Relaxed point defects in HfSe2BrI (C2)

Each is one defect in a periodic cell, named by the atoms that it adds and removes. Nearby atoms may have rearranged, and its site needn't be the most stable one. Unless it was free, the lattice is the bulk crystal's, which may come from another functional.

Hf in place of one I atom (Br10Hf11I9Se20, charge +3), loosely relaxed in r2SCAN+rVV10:
50
Lattice="-9.411 0 6.5979 -7.9926 6.2759 -7.1078 -7.9926 -6.2759 -7.1078" pbc="T T T"
Se -15.808 0.14 -11.993
Se -18.15 -0.23 -9.484
Se -11.195 0.049 -9.304
I -12.583 3.648 -9.004
Br -15.259 -2.703 -8.905
Br -16.124 2.528 -8.842
Se -20.715 -0.067 -8.198
Se -13.18 -0.115 -8.065
Hf -18.493 1.66 -7.388
Hf -18.813 -1.678 -7.213
Hf -11.424 1.734 -7.209
Hf -11.145 -1.623 -7.107
Se -22.913 0.009 -6.873
Se -16.683 -0.162 -6.541
Se -9.389 0.144 -6.266
Br -17.256 -3.649 -5.874
Br -13.818 2.446 -5.864
Br -10.093 -3.632 -5.714
I -13.573 -2.758 -5.734
I -17.236 3.495 -5.574
I -6.694 -2.587 -5.321
Br -7.181 2.806 -5.266
I -10.832 3.906 -5.319
Se -18.553 0.002 -5.145
Se -11.379 0.075 -5.011
Hf -8.724 4.486 -3.712
Se -13.778 -0.095 -2.616
I -18.546 -2.69 -2.331
Se -7.012 -0.007 -2.293
I -11.547 -2.801 -2.194
I -14.912 3.506 -2.166
Br -15.056 -3.547 -2.07
Br -11.374 2.565 -1.798
Br -18.483 2.779 -1.847
Se -15.656 0.017 -1.202
Se -8.98 -0.195 -1.01
Se -1.595 0.025 -0.76
Hf -17.089 -4.499 -0.558
Hf -16.988 4.673 -0.573
Hf -13.571 1.545 -0.489
Hf -13.78 -1.817 -0.446
Hf -6.989 -1.891 -0.218
Hf -7.197 1.5 -0.033
Se -11.768 -0.171 0.407
Se -5.113 -0.056 0.525
Br -12.66 -3.642 1.144
I -12.929 3.493 1.531
Se -13.744 -0.055 1.677
Se -6.93 -0.162 2.02
Se -9.156 0.034 4.395

Hf in place of one I atom (Br10Hf11I9Se20, charge +5), loosely relaxed in r2SCAN+rVV10:
50
Lattice="-9.411 0 6.5979 -7.9926 6.2759 -7.1078 -7.9926 -6.2759 -7.1078" pbc="T T T"
Se -15.994 0.046 -11.793
Se -18.085 -0.003 -9.673
Se -11.241 -0.015 -9.424
I -12.609 3.675 -9.068
Br -15.57 -2.539 -8.598
Se -20.035 -0.212 -8.365
Se -13.233 -0.17 -8.192
Hf -11.502 1.672 -7.356
Hf -18.172 -1.745 -7.268
Hf -18.321 1.778 -7.327
Hf -11.171 -1.633 -7.191
Hf -8.049 4.574 -7.136
Se -23.544 -0.132 -6.634
Se -16.386 0.057 -6.513
Se -9.426 0.138 -6.363
Br -13.783 2.483 -5.847
Br -17.187 -3.689 -5.683
Br -10.122 -3.585 -5.704
I -13.552 -2.701 -5.688
I -10.707 3.936 -5.685
I -17.233 3.627 -5.507
I -6.709 -2.664 -5.263
Se -18.333 -0.024 -5.214
Se -11.423 0.101 -5.117
Br -7.221 2.81 -5.078
Hf -8.989 4.074 -3.6
Se -13.891 -0.104 -2.578
I -18.547 -2.675 -2.395
I -11.558 -2.785 -2.165
Se -6.937 0.138 -2.2
Br -10.854 2.753 -2.189
Br -18.543 2.674 -2.014
I -15.017 3.569 -2.007
Br -15.077 -3.728 -1.936
Br -8.123 -3.618 -1.717
Se -15.782 -0.119 -1.156
Se -8.911 -0.122 -0.925
Se -1.832 0.113 -0.818
Hf -17.297 -4.467 -0.527
Hf -13.812 -1.896 -0.417
Hf -13.805 1.479 -0.441
Hf -6.925 -1.83 -0.173
Hf -7.107 1.518 0.116
Se -11.834 -0.121 0.303
Se -5.027 -0.016 0.6
Br -12.644 -3.78 1.101
I -12.672 3.581 1.21
Se -13.735 -0.076 1.712
Se -6.833 -0.188 2.104
Se -9.301 -0.003 4.485

Hf in place of one I atom (Br10Hf11I9Se20, charge -1), loosely relaxed in r2SCAN+rVV10:
50
Lattice="-9.411 0 6.5979 -7.9926 6.2759 -7.1078 -7.9926 -6.2759 -7.1078" pbc="T T T"
Se -16.02 -0.003 -12.18
Se -11.315 0.037 -9.744
Se -17.473 -0.71 -9.148
Br -16.16 2.526 -8.75
Se -13.46 0.213 -8.024
Hf -15.367 -1.371 -7.927
Se -20.361 -0.073 -7.851
Hf -11.351 -1.491 -7.465
Hf -11.441 1.83 -7.431
Hf -18.338 1.462 -7.221
Hf -18.643 -1.667 -6.836
Se -23.367 -0.023 -6.776
Se -9.483 0.109 -6.591
Se -16.332 -0.012 -5.987
Br -10.304 -3.551 -5.887
Br -13.637 2.79 -5.865
I -13.735 -2.703 -5.819
Br -6.866 2.481 -5.778
I -17.222 3.602 -5.537
I -10.253 3.642 -5.505
I -6.872 -2.592 -5.444
Se -11.404 0.073 -5.248
Se -18.634 -0.005 -4.656
Se -13.667 -0.092 -2.609
Se -7.39 -0.181 -2.452
I -18.653 -2.743 -2.436
Br -6.219 3.036 -2.314
Br -18.595 2.748 -2.2
I -14.956 3.654 -2.231
I -11.548 -2.92 -2.093
I -4.711 -2.539 -2.067
Br -15.125 -3.679 -2.029
Br -11.557 2.703 -1.586
Se -15.704 -0.077 -1.454
Se -9.223 -0.114 -0.99
Se -1.874 -0.039 -0.946
Hf -17.357 -4.602 -0.575
Hf -17.322 4.536 -0.563
Hf -13.842 -1.846 -0.48
Hf -13.852 1.643 -0.46
Hf -7.047 -1.705 -0.265
Hf -7.348 1.585 -0.292
Se -5.103 0.115 0.246
Se -11.978 -0.098 0.461
Br -12.728 -3.6 1.182
Br -9.349 2.441 1.39
Se -14.002 -0.105 1.633
I -12.972 3.441 1.643
Se -6.823 0.007 1.844
Se -9.294 -0.026 4.413

Hf in place of one I atom (Br10Hf11I9Se20, charge -3), loosely relaxed in r2SCAN+rVV10:
50
Lattice="-9.411 0 6.5979 -7.9926 6.2759 -7.1078 -7.9926 -6.2759 -7.1078" pbc="T T T"
Se -16.118 -0.034 -11.868
Se -11.227 0.024 -9.729
Se -18.431 -0.234 -9.365
Hf -15.884 -0.12 -9.159
Se -13.434 0 -8.122
Se -20.917 -0.143 -7.849
Hf -11.268 -1.494 -7.448
Hf -11.4 1.679 -7.411
Hf -18.777 1.334 -7.107
Hf -18.809 -1.618 -6.995
Se -16.48 -0.171 -6.677
Se -23.128 -0.088 -6.551
Se -9.414 0.079 -6.447
I -13.57 -2.86 -6.088
Br -17.176 -3.58 -5.964
Br -13.685 2.688 -5.979
I -17.135 3.366 -5.766
Br -10.102 -3.518 -5.704
Br -6.766 2.45 -5.582
I -10.248 3.549 -5.418
I -6.734 -2.548 -5.327
Se -11.423 -0.002 -5.231
Se -18.643 -0.065 -4.745
Se -13.586 -0.111 -2.504
Se -6.76 0.065 -2.481
I -18.534 -2.843 -2.327
Br -7.581 3.505 -2.255
Br -7.958 -3.724 -2.132
I -14.973 3.495 -2.105
I -11.557 -2.997 -2.035
I -4.532 -2.555 -1.999
Br -18.479 2.73 -2.048
Br -15.046 -3.672 -1.843
Br -11.524 2.709 -1.641
Se -15.594 -0.104 -1.292
Se -9.292 -0.204 -1.044
Se -1.714 -0.069 -0.666
Hf -7.026 -1.74 -0.439
Hf -7.291 1.457 -0.408
Hf -17.186 -4.641 -0.329
Hf -13.668 -1.775 -0.313
Hf -13.653 1.527 -0.297
Hf -17.182 4.495 -0.336
Se -11.549 -0.16 0.43
Se -5.157 -0.046 0.424
Br -12.724 -3.628 1.357
Se -13.872 -0.087 1.741
I -12.844 3.393 1.739
Se -7.05 -0.094 1.81
Se -9.181 -0.066 4.626

Hf in place of one I atom (Br10Hf11I9Se20, charge +2, atomic moments summing to 0.7 μB), loosely relaxed in r2SCAN+rVV10:
50
Lattice="-9.411 0 6.5979 -7.9926 6.2759 -7.1078 -7.9926 -6.2759 -7.1078" pbc="T T T"
Se -15.959 -0.054 -11.782
Se -11.189 0.008 -9.623
Se -18.44 -0.235 -9.457
Hf -15.912 -0.134 -9.109
I -12.525 3.722 -9.087
Se -13.332 -0.035 -8.227
Se -20.781 -0.117 -7.845
Hf -11.186 -1.637 -7.384
Hf -11.347 1.783 -7.362
Hf -18.703 1.505 -7.234
Hf -18.782 -1.713 -7.099
Se -16.51 -0.188 -6.595
Se -23.199 -0.086 -6.579
Se -9.408 0.046 -6.477
I -13.612 -2.715 -5.934
Br -13.651 2.591 -5.919
Br -10.172 -3.575 -5.754
I -17.148 3.46 -5.717
Br -6.749 2.433 -5.584
I -10.216 3.552 -5.389
I -6.787 -2.56 -5.317
Se -11.419 0.002 -5.27
Se -18.654 -0.043 -4.909
Se -13.747 -0.095 -2.576
I -18.52 -2.842 -2.359
Se -6.979 -0.009 -2.388
I -14.981 3.565 -2.167
I -11.565 -2.875 -2.095
Br -18.501 2.722 -2.061
Br -7.611 3.463 -2.142
Br -8.025 -3.747 -1.974
Br -15.059 -3.723 -1.898
Br -11.526 2.651 -1.692
Se -15.721 -0.102 -1.317
Se -8.942 -0.222 -1.099
Se -1.7 -0.082 -0.6
Hf -17.185 -4.634 -0.373
Hf -13.832 -1.815 -0.429
Hf -13.829 1.602 -0.41
Hf -17.181 4.451 -0.381
Hf -6.867 -1.806 -0.271
Hf -7.17 1.579 -0.196
Se -11.883 -0.107 0.409
Se -5.043 0.009 0.472
Br -9.215 2.592 1.19
Br -12.706 -3.601 1.264
I -12.828 3.399 1.644
Se -13.828 -0.116 1.704
Se -6.92 -0.087 1.89
Se -9.234 -0.075 4.608

Hf in place of one I atom (Br10Hf11I9Se20, charge +4, atomic moments summing to 0.6 μB), loosely relaxed in r2SCAN+rVV10:
50
Lattice="-9.411 0 6.5979 -7.9926 6.2759 -7.1078 -7.9926 -6.2759 -7.1078" pbc="T T T"
Se -15.866 0.032 -11.723
Se -18.185 -0.032 -9.736
Se -11.207 -0.008 -9.404
I -12.617 3.672 -9.049
Br -15.569 -2.542 -8.61
Se -20.169 -0.155 -8.231
Se -13.203 -0.169 -8.181
Hf -18.354 1.74 -7.382
Hf -18.284 -1.736 -7.314
Hf -11.469 1.681 -7.34
Hf -11.148 -1.632 -7.169
Se -23.43 -0.104 -6.769
Se -16.436 0.019 -6.582
Se -9.406 0.139 -6.338
Br -13.776 2.481 -5.859
Br -17.192 -3.661 -5.702
Br -10.101 -3.596 -5.68
I -13.542 -2.712 -5.697
I -10.69 3.943 -5.677
I -17.241 3.605 -5.519
I -6.699 -2.647 -5.262
Se -18.337 -0.028 -5.219
Se -11.407 0.108 -5.1
Br -7.201 2.784 -5.122
Hf -8.971 4.197 -3.592
Se -13.894 -0.096 -2.58
I -18.557 -2.707 -2.363
I -11.574 -2.769 -2.179
Se -6.945 0.13 -2.207
Br -10.883 2.72 -2.146
Br -15.087 -3.682 -1.954
Br -18.529 2.689 -2.003
I -14.995 3.53 -2.044
Br -8.123 -3.642 -1.758
Se -15.781 -0.104 -1.157
Se -8.924 -0.133 -0.94
Se -1.787 0.09 -0.769
Hf -17.249 -4.51 -0.487
Hf -17.377 4.578 -0.504
Hf -13.813 -1.879 -0.421
Hf -13.798 1.493 -0.438
Hf -6.955 -1.845 -0.181
Hf -7.137 1.52 0.105
Se -11.833 -0.115 0.307
Se -5.065 -0.03 0.61
Br -12.644 -3.74 1.102
I -12.705 3.541 1.265
Se -13.734 -0.078 1.712
Se -6.883 -0.18 2.1
Se -9.301 -0.008 4.473

Hf in place of one Br atom (Br9Hf11I10Se20, charge +1), loosely relaxed in r2SCAN+rVV10:
50
Lattice="-9.411 0 6.5979 -7.9926 6.2759 -7.1078 -7.9926 -6.2759 -7.1078" pbc="T T T"
Se -16.142 0.115 -11.923
Se -18.637 -0.005 -9.484
Se -11.475 0.067 -9.466
Hf -16.092 0.127 -9.257
Br -12.744 -3.595 -8.758
Se -13.601 0.068 -8.212
Se -20.947 0.044 -8.032
Hf -18.667 -1.689 -7.316
Hf -11.5 -1.676 -7.312
Hf -11.495 1.821 -7.347
Hf -18.744 1.47 -7.14
Se -16.323 -0.004 -6.755
Se -23.158 0.067 -6.693
Se -9.595 0.086 -6.47
Br -17.251 -3.515 -5.902
Br -13.809 2.696 -5.884
Br -10.329 -3.513 -5.719
I -17.315 3.64 -5.651
Br -6.828 2.655 -5.563
I -13.811 -2.528 -5.525
I -10.358 3.719 -5.484
I -6.97 -2.404 -5.253
Se -11.596 0.096 -5.258
Se -18.784 -0.03 -5.151
Se -13.909 -0.032 -2.517
I -18.545 -2.622 -2.287
Se -7.007 0.097 -2.299
I -8.269 3.516 -2.198
I -15.129 3.661 -2.238
I -8.685 -3.297 -2.088
Br -18.631 2.813 -2.06
I -4.736 -2.503 -1.961
Br -15.059 -3.485 -1.89
Br -11.74 2.728 -1.815
Se -15.93 0.136 -1.316
Se -8.945 0.103 -0.979
Se -1.784 0.077 -0.72
Hf -17.262 -4.511 -0.404
Hf -13.972 1.797 -0.414
Hf -17.259 4.642 -0.429
Hf -14.169 -1.568 -0.288
Hf -6.98 -1.624 -0.162
Hf -6.964 1.788 -0.143
Se -12.072 0.017 0.376
Se -5.055 0.068 0.66
Br -12.784 -3.406 1.058
I -12.813 3.575 1.496
Se -13.949 0.102 1.782
Se -7.007 0.069 1.965
Se -9.277 0.1 4.546

Hf in place of one Br atom (Br9Hf11I10Se20, charge +3), loosely relaxed in r2SCAN+rVV10:
50
Lattice="-9.411 0 6.5979 -7.9926 6.2759 -7.1078 -7.9926 -6.2759 -7.1078" pbc="T T T"
Se -16.053 0.054 -11.967
Se -18.5 0.116 -9.504
Hf -15.954 0.183 -9.375
Se -11.413 0.016 -9.349
Br -12.591 -3.585 -8.753
Se -21.086 0.023 -8.17
Se -13.436 0.066 -8.141
Hf -18.538 -1.737 -7.525
Hf -19.265 1.735 -7.497
Hf -11.378 1.828 -7.258
Hf -11.389 -1.722 -7.234
Se -23.182 0.051 -6.772
Se -16.23 -0.18 -6.66
Se -9.491 0.05 -6.378
Br -17.188 -3.58 -6.085
I -17.28 3.532 -6.099
Br -13.714 2.711 -5.922
Br -9.983 -3.478 -5.67
Se -18.335 0.083 -5.611
Br -6.688 2.704 -5.557
I -13.702 -2.62 -5.541
I -10.238 3.69 -5.443
Se -11.512 0.062 -5.196
Se -13.961 0.141 -2.675
I -7.816 -3.343 -2.624
Se -6.733 0.143 -2.45
I -18.505 -2.602 -2.314
I -11.578 -2.491 -2.303
I -15.12 3.633 -2.327
I -8.13 3.576 -2.281
Br -18.494 2.672 -2.053
I -4.362 -2.418 -1.91
Br -11.696 2.725 -1.948
Br -15.199 -3.44 -1.725
Se -8.745 0.041 -1.248
Se -15.82 0.079 -1.237
Se -1.806 -0.035 -0.733
Hf -13.761 -1.508 -0.613
Hf -17.335 -4.628 -0.512
Hf -17.237 4.525 -0.513
Hf -6.804 -1.651 -0.352
Hf -13.902 1.837 -0.447
Hf -6.854 1.746 -0.252
Se -11.928 0.12 0.387
Se -4.986 0.045 0.661
Br -13.026 -3.442 1.195
I -12.65 3.645 1.422
Se -13.932 0.006 1.626
Se -7.033 -0.008 1.815
Se -9.333 0.036 4.469

Hf in place of one Br atom (Br9Hf11I10Se20, charge +5), loosely relaxed in r2SCAN+rVV10:
50
Lattice="-9.411 0 6.5979 -7.9926 6.2759 -7.1078 -7.9926 -6.2759 -7.1078" pbc="T T T"
Se -16.157 -0.176 -12.072
Hf -14.662 1.483 -10.558
Se -11.574 -0.192 -9.235
Se -18.733 0.063 -9.203
Se -16.844 1.591 -9.21
Br -12.762 -3.567 -8.793
Se -13.817 0.075 -8.518
Hf -11.646 1.622 -7.292
Hf -18.389 -1.927 -7.161
Hf -11.476 -1.966 -7.098
Hf -18.581 1.758 -7.09
Hf -8.07 -4.621 -7.025
Se -16.653 -0.025 -6.259
Se -9.688 -0.04 -6.332
Se -23.34 0.261 -6.185
Br -13.929 2.567 -5.984
I -17.252 3.742 -5.654
Br -10.38 -3.811 -5.615
Br -6.918 2.702 -5.575
I -13.864 -2.6 -5.511
I -10.478 3.572 -5.543
Se -18.731 -0.073 -5.188
Se -11.764 -0.044 -5.242
I -7.121 -2.502 -5.132
Se -13.986 -0.012 -2.494
Se -6.973 0.093 -2.35
Br -18.81 2.509 -2.251
I -18.568 -2.698 -2.23
I -15.16 3.657 -2.195
I -4.928 -2.731 -2.134
I -11.672 -2.623 -1.954
I -8.263 3.648 -1.961
Br -11.746 2.773 -1.782
Br -15.174 -3.703 -1.711
Se -15.927 -0.011 -1.181
Se -8.913 -0.059 -1.043
Se -1.939 -0.088 -0.902
Hf -17.618 4.191 -0.749
Hf -13.965 -1.68 -0.37
Hf -13.995 1.724 -0.37
Hf -6.988 1.771 -0.217
Hf -6.926 -1.563 -0.144
Se -12.06 0.014 0.493
Se -4.972 0.07 0.526
Br -12.867 -3.728 1.216
Br -9.25 2.514 1.368
I -12.863 3.716 1.388
Se -14.019 0.035 1.783
Se -6.834 0.033 1.952
Se -9.246 -0.062 4.65

Hf in place of one Br atom (Br9Hf11I10Se20, charge -1), loosely relaxed in r2SCAN+rVV10:
50
Lattice="-9.411 0 6.5979 -7.9926 6.2759 -7.1078 -7.9926 -6.2759 -7.1078" pbc="T T T"
Se -16.109 -0.032 -12.153
Se -11.348 0.017 -9.687
I -12.987 3.486 -9.004
Br -12.838 -3.644 -8.906
Se -19.545 -0.146 -8.783
Se -13.569 -0.115 -8.043
Hf -11.4 1.553 -7.457
Hf -11.54 -1.798 -7.445
Hf -18.571 1.649 -7.307
Hf -15.096 1.778 -7.342
Hf -18.524 -1.785 -7.122
Se -23.552 -0.025 -6.824
Se -9.493 -0.136 -6.642
Se -16.513 -0.136 -6.509
Br -17.251 -3.725 -5.764
Br -10.347 -3.66 -5.844
I -13.772 -2.673 -5.584
Br -6.864 2.615 -5.607
I -17.081 3.515 -5.573
I -10.293 3.541 -5.564
Br -13.531 2.684 -5.497
I -6.946 -2.692 -5.351
Se -11.414 -0.103 -5.308
Se -18.676 0.043 -4.992
I -18.648 -2.75 -2.473
Se -13.961 -0.027 -2.522
Se -7.236 0.07 -2.504
Br -18.661 2.692 -2.218
I -15.055 3.67 -2.181
Br -15.212 -3.678 -1.967
Se -8.627 -3.651 -1.966
I -11.787 -2.657 -2.031
I -8.384 3.717 -1.957
Br -11.714 2.562 -1.666
Se -15.939 -0.01 -1.265
Se -9.135 0.068 -1.12
Se -1.992 -0.085 -0.944
Hf -17.497 -4.611 -0.595
Hf -17.438 4.509 -0.575
Hf -14.056 -1.775 -0.408
Hf -13.99 1.673 -0.369
Hf -7.115 -1.453 -0.262
Hf -7.077 1.593 -0.266
Se -12.12 -0.096 0.515
Se -5.025 0.046 0.548
Br -12.814 -3.695 1.123
I -12.92 3.68 1.426
Se -14.104 -0.055 1.764
Se -6.899 0.075 1.96
Se -9.435 -0.066 4.379

Hf in place of one Br atom (Br9Hf11I10Se20, charge -3), relaxed in r2SCAN+rVV10:
50
Lattice="-9.411 0 6.5979 -7.9926 6.2759 -7.1078 -7.9926 -6.2759 -7.1078" pbc="T T T"
Se -16.184 0.036 -12.026
Se -11.408 -0.025 -9.395
Se -13.724 -0.506 -9.01
Se -19.247 -0.069 -9.007
Br -12.708 -3.787 -8.799
I -12.755 3.333 -8.751
Hf -14.543 1.399 -7.412
Hf -11.626 -1.735 -7.349
Hf -10.698 1.482 -7.268
Hf -18.316 1.653 -7.341
Hf -18.48 -1.732 -7.22
Hf -8.118 -4.596 -7.112
Hf -8.029 4.623 -7.049
Se -16.277 -0.214 -6.798
Se -23.581 0.023 -6.617
Se -9.3 -0.305 -6.405
Se -12.534 0.353 -5.896
Br -10.403 -3.629 -5.772
I -13.838 -2.695 -5.608
Br -6.901 2.625 -5.569
Br -14.23 3.001 -5.355
I -10.405 3.591 -5.413
I -6.878 -2.722 -5.283
Se -18.806 0.039 -5.335
Se -13.968 0.001 -2.531
I -18.649 -2.728 -2.401
Se -7.035 -0.06 -2.395
Br -18.391 2.72 -2.235
I -11.672 -2.63 -2.089
I -8.359 3.554 -2.055
Br -15.224 -3.682 -1.96
I -14.986 3.869 -2.004
Se -8.295 -3.58 -1.706
Br -11.741 2.588 -1.711
Se -16.005 -0.057 -1.288
Se -9.068 0.018 -1.165
Se -2.047 -0.082 -0.849
Hf -14.025 -1.766 -0.436
Hf -14.049 1.645 -0.382
Hf -7.061 1.571 -0.253
Hf -7.193 -1.554 -0.113
Se -12.119 -0.042 0.434
Se -5.112 -0.022 0.686
Br -12.881 -3.768 0.962
Br -9.3 2.553 1.267
I -12.893 3.644 1.402
I -9.615 -2.402 1.508
Se -14.116 -0.08 1.74
Se -7.078 0.113 2.007
Se -9.429 -0.011 4.492

Hf in place of one Br atom (Br9Hf11I10Se20, charge +2, atomic moments summing to 0.7 μB), loosely relaxed in r2SCAN+rVV10:
50
Lattice="-9.411 0 6.5979 -7.9926 6.2759 -7.1078 -7.9926 -6.2759 -7.1078" pbc="T T T"
Se -16.047 0.107 -11.889
Se -18.599 0.024 -9.664
Se -11.451 0.069 -9.449
Hf -16.126 0.096 -9.157
Br -12.746 -3.594 -8.754
Se -13.58 0.064 -8.265
Se -20.627 0.014 -7.882
Hf -18.595 -1.734 -7.346
Hf -11.511 -1.678 -7.305
Hf -11.506 1.817 -7.336
Hf -18.598 1.526 -7.173
Hf -7.985 -4.452 -7.061
Hf -7.975 4.591 -7.088
Se -16.282 -0.016 -6.67
Se -23.468 0.078 -6.701
Se -9.602 0.077 -6.451
Br -17.247 -3.541 -5.872
Br -13.81 2.672 -5.879
Br -10.326 -3.517 -5.706
Br -6.84 2.695 -5.57
I -17.294 3.667 -5.615
I -13.804 -2.527 -5.516
I -10.362 3.701 -5.467
I -6.968 -2.435 -5.255
Se -11.612 0.091 -5.254
Se -18.649 -0.032 -5.177
Se -13.948 -0.011 -2.537
I -18.571 -2.584 -2.322
Se -6.988 0.09 -2.283
I -8.287 3.508 -2.155
I -15.122 3.752 -2.208
Br -18.641 2.778 -2.09
I -8.653 -3.322 -2.048
I -4.724 -2.508 -1.959
Br -15.093 -3.526 -1.901
Br -11.745 2.73 -1.832
Se -15.957 0.164 -1.321
Se -8.927 0.09 -0.963
Se -1.885 0.076 -0.692
Hf -13.994 1.812 -0.423
Hf -14.189 -1.565 -0.317
Hf -6.953 -1.624 -0.143
Hf -6.948 1.773 -0.123
Se -12.095 0.031 0.35
Se -5.033 0.062 0.686
Br -12.739 -3.399 0.97
I -12.801 3.598 1.479
Se -13.971 0.104 1.759
Se -6.99 0.068 1.985
Se -9.418 0.096 4.515

Hf in place of one Br atom (Br9Hf11I10Se20, charge +4, atomic moments summing to 0.7 μB), loosely relaxed in r2SCAN+rVV10:
50
Lattice="-9.411 0 6.5979 -7.9926 6.2759 -7.1078 -7.9926 -6.2759 -7.1078" pbc="T T T"
Se -16.104 -0.049 -11.917
Hf -14.502 1.725 -10.488
Se -11.494 -0.218 -9.188
Se -16.349 2.444 -8.979
Se -19.561 -0.14 -8.911
Br -12.816 -3.564 -8.791
Se -13.738 0.158 -8.521
Hf -18.555 1.604 -7.41
Hf -18.55 -1.843 -7.293
Hf -11.608 1.619 -7.249
Hf -8.146 4.258 -7.182
Hf -11.489 -1.985 -7.076
Hf -8.02 -4.616 -6.964
Se -16.62 -0.083 -6.584
Se -9.714 -0.054 -6.214
Se -23.303 0.35 -6.137
Br -13.859 2.572 -5.918
I -17.314 3.613 -5.66
Br -10.355 -3.791 -5.568
I -13.882 -2.693 -5.519
Br -6.879 2.701 -5.478
I -10.486 3.602 -5.469
Se -18.541 -0.04 -5.255
I -7.037 -2.4 -5.234
Se -11.838 -0.077 -5.226
Se -14.031 -0.026 -2.493
Se -7.072 0.014 -2.38
I -18.574 -2.708 -2.187
I -4.656 -2.663 -2.169
I -11.662 -2.584 -2.066
Br -18.684 2.499 -2.084
I -15.092 3.741 -2.076
I -8.351 3.665 -2.053
Br -15.178 -3.701 -1.782
Br -11.712 2.492 -1.758
Se -8.982 -0.085 -1.084
Se -15.927 0.03 -1.136
Se -1.913 -0.079 -0.778
Hf -13.96 -1.719 -0.399
Hf -7.1 -1.902 -0.345
Hf -13.941 1.705 -0.343
Hf -7.115 1.801 -0.277
Se -5.154 -0.074 0.343
Se -12.047 -0.078 0.503
Br -12.83 -3.762 1.086
Br -9.261 2.512 1.289
I -12.841 3.685 1.449
Se -6.994 -0.124 1.725
Se -13.993 0.016 1.79
Se -9.248 -0.067 4.719

Hf in place of one Br atom (Br9Hf11I10Se20, charge -2, atomic moments summing to 0.7 μB), relaxed in r2SCAN+rVV10:
50
Lattice="-9.411 0 6.5979 -7.9926 6.2759 -7.1078 -7.9926 -6.2759 -7.1078" pbc="T T T"
Se -16.181 0.039 -12.022
Se -11.404 -0.036 -9.403
Se -13.72 -0.537 -9.019
Se -19.236 -0.058 -9.009
Br -12.702 -3.811 -8.788
I -12.747 3.326 -8.75
Hf -14.538 1.355 -7.429
Hf -11.622 -1.738 -7.346
Hf -10.706 1.486 -7.278
Hf -18.327 1.659 -7.328
Hf -18.482 -1.731 -7.228
Hf -8.116 -4.554 -7.092
Hf -8.024 4.582 -7.027
Se -16.276 -0.23 -6.794
Se -23.593 0.02 -6.641
Se -9.306 -0.31 -6.434
Se -12.533 0.358 -5.893
Br -10.381 -3.625 -5.754
I -13.829 -2.703 -5.598
Br -6.905 2.615 -5.563
Br -14.271 2.99 -5.374
I -10.4 3.588 -5.409
I -6.878 -2.71 -5.279
Se -18.803 0.039 -5.332
Se -13.961 0.002 -2.537
I -18.658 -2.751 -2.408
Se -7.032 -0.068 -2.402
Br -18.382 2.731 -2.232
I -11.677 -2.626 -2.089
I -8.349 3.554 -2.066
Br -15.228 -3.691 -1.951
I -15 3.874 -2.017
Se -8.287 -3.574 -1.67
Br -11.742 2.589 -1.72
Se -15.996 -0.043 -1.296
Se -9.057 0.043 -1.225
Se -2.019 -0.086 -0.822
Hf -14.025 -1.768 -0.45
Hf -14.045 1.67 -0.399
Hf -7.048 1.585 -0.257
Hf -7.223 -1.533 -0.105
Se -12.142 -0.035 0.451
Se -5.124 -0.049 0.725
Br -12.885 -3.759 0.964
Br -9.295 2.545 1.249
I -12.892 3.642 1.404
I -9.63 -2.362 1.505
Se -14.101 -0.06 1.732
Se -7.066 0.133 2.017
Se -9.455 -0.019 4.522

Se in place of one Hf atom (Br10Hf9I10Se21, charge +2), relaxed in r2SCAN+rVV10:
50
Lattice="-9.411 0 6.5979 -7.9926 6.2759 -7.1078 -7.9926 -6.2759 -7.1078" pbc="T T T"
Se -16.04 -0.063 -12.318
Se -18.397 0.003 -9.559
Se -11.506 -0.006 -9.392
I -12.56 3.742 -8.998
Br -12.68 -3.657 -8.728
Se -20.336 0.016 -8.261
Se -13.44 0.003 -8.071
Hf -18.428 -1.724 -7.425
Hf -18.4 1.722 -7.414
Hf -11.562 -1.745 -7.187
Hf -11.51 1.696 -7.222
Se -23.545 -0.178 -6.944
Se -16.49 -0.016 -6.582
Se -9.612 -0.023 -6.378
Br -17.268 -3.632 -5.884
Br -13.762 2.639 -5.81
Br -10.305 -3.515 -5.646
I -17.282 3.669 -5.605
I -13.83 -2.626 -5.498
Br -6.774 2.527 -5.519
I -10.301 3.532 -5.356
I -6.749 -2.509 -5.299
Se -18.428 -0.001 -5.275
Se -11.549 -0.005 -5.076
Se -13.854 0.006 -2.549
I -18.63 -2.51 -2.33
Se -6.957 -0.019 -2.341
I -15.095 3.57 -2.259
I -11.573 -2.626 -2.127
Br -18.604 2.499 -2.094
Br -15.087 -3.487 -2.014
I -8.118 3.665 -2.018
Br -11.644 2.66 -1.824
Br -8.133 -3.624 -1.744
Se -15.781 -0.001 -1.233
Se -8.901 -0.009 -1.043
Se -17.35 -4.057 -0.553
Se -1.889 -0.246 -0.641
Hf -17.401 4.239 -0.518
Hf -13.82 -1.723 -0.43
Hf -13.879 1.718 -0.402
Hf -6.968 -1.731 -0.193
Hf -6.988 1.72 -0.206
Se -11.942 0.02 0.428
Se -5.061 0.007 0.658
Br -12.715 -3.645 1.1
I -12.827 3.754 1.376
Se -13.864 0.011 1.766
Se -7.01 0.014 1.94
Se -9.432 -0.027 4.694
